Relaxed structures from a DFT study of NiAl (Pm-3m); in compression along [111]

They can include metastable forms, forms that only their symmetry keeps from distorting, and reference structures, such as a clean host or a free molecule. Many lattices were held, and may come from another functional.

The crystal (NiAl), relaxed in r2SCAN with its compressive strain held at 0.8% and its other strains free:
{"group": "R-3m", "cell": {"a": 4.052, "c": 4.915}, "sites": [["Al", "3b", 0, 0, 0.5], ["Ni", "3a", 0, 0, 0]]}

The crystal (NiAl), relaxed in r2SCAN with its compressive strain held at 2% and its other strains free:
{"group": "R-3m", "cell": {"a": 4.062, "c": 4.855}, "sites": [["Al", "3b", 0, 0, 0.5], ["Ni", "3a", 0, 0, 0]]}

The crystal (NiAl), relaxed in r2SCAN with its compressive strain held at 4% and its other strains free:
{"group": "R-3m", "cell": {"a": 4.077, "c": 4.756}, "sites": [["Al", "3b", 0, 0, 0.5], ["Ni", "3a", 0, 0, 0]]}

The crystal (NiAl), relaxed in r2SCAN with its compressive strain held at 6% and its other strains free:
{"group": "R-3m", "cell": {"a": 4.094, "c": 4.657}, "sites": [["Al", "3b", 0, 0, 0.5], ["Ni", "3a", 0, 0, 0]]}

The crystal (NiAl), relaxed in r2SCAN with its compressive strain held at 8% and its other strains free:
{"group": "R-3m", "cell": {"a": 4.111, "c": 4.558}, "sites": [["Al", "3b", 0, 0, 0.5], ["Ni", "3a", 0, 0, 0]]}

The crystal (NiAl), relaxed in r2SCAN with its compressive strain held at 10% and its other strains free:
{"group": "R-3m", "cell": {"a": 4.127, "c": 4.459}, "sites": [["Al", "3b", 0, 0, 0.5], ["Ni", "3a", 0, 0, 0]]}

The crystal (NiAl), relaxed in r2SCAN with its compressive strain held at 12% and its other strains free:
{"group": "R-3m", "cell": {"a": 4.145, "c": 4.36}, "sites": [["Al", "3b", 0, 0, 0.5], ["Ni", "3a", 0, 0, 0]]}

The crystal (NiAl), relaxed in r2SCAN with its compressive strain held at 14% and its other strains free:
{"group": "R-3m", "cell": {"a": 4.161, "c": 4.261}, "sites": [["Al", "3b", 0, 0, 0.5], ["Ni", "3a", 0, 0, 0]]}

The crystal (NiAl), relaxed in r2SCAN with its compressive strain held at 16% and its other strains free:
{"group": "R-3m", "cell": {"a": 4.179, "c": 4.162}, "sites": [["Al", "3b", 0, 0, 0.5], ["Ni", "3a", 0, 0, 0]]}

The crystal (NiAl), relaxed in r2SCAN with its compressive strain held at 18% and its other strains free:
{"group": "R-3m", "cell": {"a": 4.199, "c": 4.063}, "sites": [["Al", "3b", 0, 0, 0.5], ["Ni", "3a", 0, 0, 0]]}

The crystal (NiAl), relaxed in r2SCAN with its compressive strain held at 20% and its other strains free:
{"group": "R-3m", "cell": {"a": 4.221, "c": 3.964}, "sites": [["Al", "3b", 0, 0, 0.5], ["Ni", "3a", 0, 0, 0]]}

The crystal (NiAl), relaxed in r2SCAN with its compressive strain held at 22% and its other strains free:
{"group": "R-3m", "cell": {"a": 4.242, "c": 3.864}, "sites": [["Al", "3b", 0, 0, 0.5], ["Ni", "3a", 0, 0, 0]]}

The crystal (NiAl), relaxed in r2SCAN with its compressive strain held at 24% and its other strains free:
{"group": "R-3m", "cell": {"a": 4.262, "c": 3.765}, "sites": [["Al", "3b", 0, 0, 0.5], ["Ni", "3a", 0, 0, 0]]}

The crystal (NiAl), relaxed in r2SCAN with its compressive strain held at 26% and its other strains free:
{"group": "R-3m", "cell": {"a": 4.289, "c": 3.666}, "sites": [["Al", "3b", 0, 0, 0.5], ["Ni", "3a", 0, 0, 0]]}

The crystal (NiAl), relaxed in r2SCAN with its compressive strain held at 28% and its other strains free:
{"group": "R-3m", "cell": {"a": 4.32, "c": 3.567}, "sites": [["Al", "3b", 0, 0, 0.5], ["Ni", "3a", 0, 0, 0]]}

The crystal (NiAl), relaxed in r2SCAN with its compressive strain held at 30% and its other strains free:
{"group": "R-3m", "cell": {"a": 4.348, "c": 3.468}, "sites": [["Al", "3b", 0, 0, 0.5], ["Ni", "3a", 0, 0, 0]]}

The crystal (NiAl), relaxed in PBEsol with its compressive strain held at 0.8% and its other strains free:
{"group": "R-3m", "cell": {"a": 4.057, "c": 4.921}, "sites": [["Al", "3b", 0, 0, 0.5], ["Ni", "3a", 0, 0, 0]]}

The crystal (NiAl), relaxed in PBEsol with its compressive strain held at 2% and its other strains free:
{"group": "R-3m", "cell": {"a": 4.067, "c": 4.862}, "sites": [["Al", "3b", 0, 0, 0.5], ["Ni", "3a", 0, 0, 0]]}

The crystal (NiAl), relaxed in PBEsol with its compressive strain held at 4% and its other strains free:
{"group": "R-3m", "cell": {"a": 4.084, "c": 4.763}, "sites": [["Al", "3b", 0, 0, 0.5], ["Ni", "3a", 0, 0, 0]]}

The crystal (NiAl), relaxed in PBEsol with its compressive strain held at 6% and its other strains free:
{"group": "R-3m", "cell": {"a": 4.101, "c": 4.663}, "sites": [["Al", "3b", 0, 0, 0.5], ["Ni", "3a", 0, 0, 0]]}

The crystal (NiAl), relaxed in PBEsol with its compressive strain held at 8% and its other strains free:
{"group": "R-3m", "cell": {"a": 4.118, "c": 4.564}, "sites": [["Al", "3b", 0, 0, 0.5], ["Ni", "3a", 0, 0, 0]]}

The crystal (NiAl), relaxed in PBEsol with its compressive strain held at 10% and its other strains free:
{"group": "R-3m", "cell": {"a": 4.135, "c": 4.465}, "sites": [["Al", "3b", 0, 0, 0.5], ["Ni", "3a", 0, 0, 0]]}

The crystal (NiAl), relaxed in PBEsol with its compressive strain held at 12% and its other strains free:
{"group": "R-3m", "cell": {"a": 4.153, "c": 4.366}, "sites": [["Al", "3b", 0, 0, 0.5], ["Ni", "3a", 0, 0, 0]]}

The crystal (NiAl), relaxed in PBEsol with its compressive strain held at 14% and its other strains free:
{"group": "R-3m", "cell": {"a": 4.17, "c": 4.267}, "sites": [["Al", "3b", 0, 0, 0.5], ["Ni", "3a", 0, 0, 0]]}

The crystal (NiAl), relaxed in PBEsol with its compressive strain held at 16% and its other strains free:
{"group": "R-3m", "cell": {"a": 4.189, "c": 4.167}, "sites": [["Al", "3b", 0, 0, 0.5], ["Ni", "3a", 0, 0, 0]]}

The crystal (NiAl), relaxed in PBEsol with its compressive strain held at 18% and its other strains free:
{"group": "R-3m", "cell": {"a": 4.209, "c": 4.068}, "sites": [["Al", "3b", 0, 0, 0.5], ["Ni", "3a", 0, 0, 0]]}

The crystal (NiAl), relaxed in PBEsol with its compressive strain held at 20% and its other strains free:
{"group": "R-3m", "cell": {"a": 4.231, "c": 3.969}, "sites": [["Al", "3b", 0, 0, 0.5], ["Ni", "3a", 0, 0, 0]]}

The crystal (NiAl), relaxed in PBEsol with its compressive strain held at 22% and its other strains free:
{"group": "R-3m", "cell": {"a": 4.252, "c": 3.87}, "sites": [["Al", "3b", 0, 0, 0.5], ["Ni", "3a", 0, 0, 0]]}

The crystal (NiAl), relaxed in PBEsol with its compressive strain held at 24% and its other strains free:
{"group": "R-3m", "cell": {"a": 4.272, "c": 3.77}, "sites": [["Al", "3b", 0, 0, 0.5], ["Ni", "3a", 0, 0, 0]]}

The crystal (NiAl), relaxed in PBEsol with its compressive strain held at 26% and its other strains free:
{"group": "R-3m", "cell": {"a": 4.3, "c": 3.671}, "sites": [["Al", "3b", 0, 0, 0.5], ["Ni", "3a", 0, 0, 0]]}

The crystal (NiAl), relaxed in PBEsol with its compressive strain held at 28% and its other strains free:
{"group": "R-3m", "cell": {"a": 4.33, "c": 3.572}, "sites": [["Al", "3b", 0, 0, 0.5], ["Ni", "3a", 0, 0, 0]]}

The crystal (NiAl), relaxed in PBEsol with its compressive strain held at 30% and its other strains free:
{"group": "R-3m", "cell": {"a": 4.357, "c": 3.473}, "sites": [["Al", "3b", 0, 0, 0.5], ["Ni", "3a", 0, 0, 0]]}

The crystal (NiAl), relaxed in RPBE with its compressive strain held at 0.8% and its other strains free:
{"group": "R-3m", "cell": {"a": 4.13, "c": 5.01}, "sites": [["Al", "3b", 0, 0, 0.5], ["Ni", "3a", 0, 0, 0]]}

The crystal (NiAl), relaxed in RPBE with its compressive strain held at 2% and its other strains free:
{"group": "R-3m", "cell": {"a": 4.141, "c": 4.949}, "sites": [["Al", "3b", 0, 0, 0.5], ["Ni", "3a", 0, 0, 0]]}

The crystal (NiAl), relaxed in RPBE with its compressive strain held at 4% and its other strains free:
{"group": "R-3m", "cell": {"a": 4.157, "c": 4.848}, "sites": [["Al", "3b", 0, 0, 0.5], ["Ni", "3a", 0, 0, 0]]}

The crystal (NiAl), relaxed in RPBE with its compressive strain held at 6% and its other strains free:
{"group": "R-3m", "cell": {"a": 4.174, "c": 4.747}, "sites": [["Al", "3b", 0, 0, 0.5], ["Ni", "3a", 0, 0, 0]]}

The crystal (NiAl), relaxed in RPBE with its compressive strain held at 8% and its other strains free:
{"group": "R-3m", "cell": {"a": 4.191, "c": 4.646}, "sites": [["Al", "3b", 0, 0, 0.5], ["Ni", "3a", 0, 0, 0]]}

The crystal (NiAl), relaxed in RPBE with its compressive strain held at 10% and its other strains free:
{"group": "R-3m", "cell": {"a": 4.209, "c": 4.545}, "sites": [["Al", "3b", 0, 0, 0.5], ["Ni", "3a", 0, 0, 0]]}

The crystal (NiAl), relaxed in RPBE with its compressive strain held at 12% and its other strains free:
{"group": "R-3m", "cell": {"a": 4.227, "c": 4.444}, "sites": [["Al", "3b", 0, 0, 0.5], ["Ni", "3a", 0, 0, 0]]}

The crystal (NiAl), relaxed in RPBE with its compressive strain held at 14% and its other strains free:
{"group": "R-3m", "cell": {"a": 4.244, "c": 4.343}, "sites": [["Al", "3b", 0, 0, 0.5], ["Ni", "3a", 0, 0, 0]]}

The crystal (NiAl), relaxed in RPBE with its compressive strain held at 16% and its other strains free:
{"group": "R-3m", "cell": {"a": 4.264, "c": 4.242}, "sites": [["Al", "3b", 0, 0, 0.5], ["Ni", "3a", 0, 0, 0]]}

The crystal (NiAl), relaxed in RPBE with its compressive strain held at 18% and its other strains free:
{"group": "R-3m", "cell": {"a": 4.283, "c": 4.141}, "sites": [["Al", "3b", 0, 0, 0.5], ["Ni", "3a", 0, 0, 0]]}

The crystal (NiAl), relaxed in RPBE with its compressive strain held at 20% and its other strains free:
{"group": "R-3m", "cell": {"a": 4.304, "c": 4.04}, "sites": [["Al", "3b", 0, 0, 0.5], ["Ni", "3a", 0, 0, 0]]}

The crystal (NiAl), relaxed in RPBE with its compressive strain held at 22% and its other strains free:
{"group": "R-3m", "cell": {"a": 4.325, "c": 3.939}, "sites": [["Al", "3b", 0, 0, 0.5], ["Ni", "3a", 0, 0, 0]]}

The crystal (NiAl), relaxed in RPBE with its compressive strain held at 24% and its other strains free:
{"group": "R-3m", "cell": {"a": 4.345, "c": 3.838}, "sites": [["Al", "3b", 0, 0, 0.5], ["Ni", "3a", 0, 0, 0]]}

The crystal (NiAl), relaxed in RPBE with its compressive strain held at 26% and its other strains free:
{"group": "R-3m", "cell": {"a": 4.374, "c": 3.737}, "sites": [["Al", "3b", 0, 0, 0.5], ["Ni", "3a", 0, 0, 0]]}

The crystal (NiAl), relaxed in RPBE with its compressive strain held at 28% and its other strains free:
{"group": "R-3m", "cell": {"a": 4.403, "c": 3.636}, "sites": [["Al", "3b", 0, 0, 0.5], ["Ni", "3a", 0, 0, 0]]}

The crystal (NiAl), relaxed in RPBE with its compressive strain held at 30% and its other strains free:
{"group": "R-3m", "cell": {"a": 4.431, "c": 3.535}, "sites": [["Al", "3b", 0, 0, 0.5], ["Ni", "3a", 0, 0, 0]]}
